Relaxed crystal structures

Li4Ho3Sn4 (Immm), relaxed in r2SCAN:
{"group": "Immm", "cell": {"a": 4.547, "b": 7.082, "c": 14.986}, "sites": [["Li", "8l", 0, 0.3093, 0.3263], ["Ho", "2a", 0, 0, 0], ["Ho", "4j", 0.5, 0, 0.3717], ["Sn", "4h", 0, 0.2011, 0.5], ["Sn", "4i", 0, 0, 0.2144]]}

Zr3Cu3Sn3H2 (P-62m), relaxed in r2SCAN:
{"group": "P-62m", "cell": {"a": 7.107, "c": 3.9}, "sites": [["Zr", "3f", 0.3771, 0, 0], ["Cu", "1a", 0, 0, 0], ["Cu", "2d", "1/3", "2/3", 0.5], ["Sn", "3g", 0.7217, 0, 0.5], ["H", "2c", "1/3", "2/3", 0]]}

Tb3Cu4Sn2Ge2 (Immm), relaxed in r2SCAN:
{"group": "Immm", "cell": {"a": 4.338, "b": 6.673, "c": 14.435}, "sites": [["Tb", "2a", 0, 0, 0], ["Tb", "4j", 0.5, 0, 0.3737], ["Cu", "8l", 0, 0.3126, 0.3416], ["Sn", "4i", 0, 0, 0.218], ["Ge", "4h", 0, 0.1896, 0.5]]}

Ba5Ga5Sn (P-6m2), relaxed in r2SCAN:
{"group": "P-6m2", "cell": {"a": 6.006, "c": 10.965}, "sites": [["Ba", "1a", 0, 0, 0], ["Ba", "2h", "1/3", "2/3", 0.3312], ["Ba", "2i", "2/3", "1/3", 0.2042], ["Ga", "2g", 0, 0, 0.3298], ["Ga", "3k", 0.8178, 0.1822, 0.5], ["Sn", "1c", "1/3", "2/3", 0]]}

Ba5In2Al3Sn (P-6m2), relaxed in r2SCAN:
{"group": "P-6m2", "cell": {"a": 6.173, "c": 11.318}, "sites": [["Ba", "1a", 0, 0, 0], ["Ba", "2h", "1/3", "2/3", 0.328], ["Ba", "2i", "2/3", "1/3", 0.1996], ["In", "2g", 0, 0, 0.3199], ["Al", "3k", 0.8147, 0.1853, 0.5], ["Sn", "1c", "1/3", "2/3", 0]]}
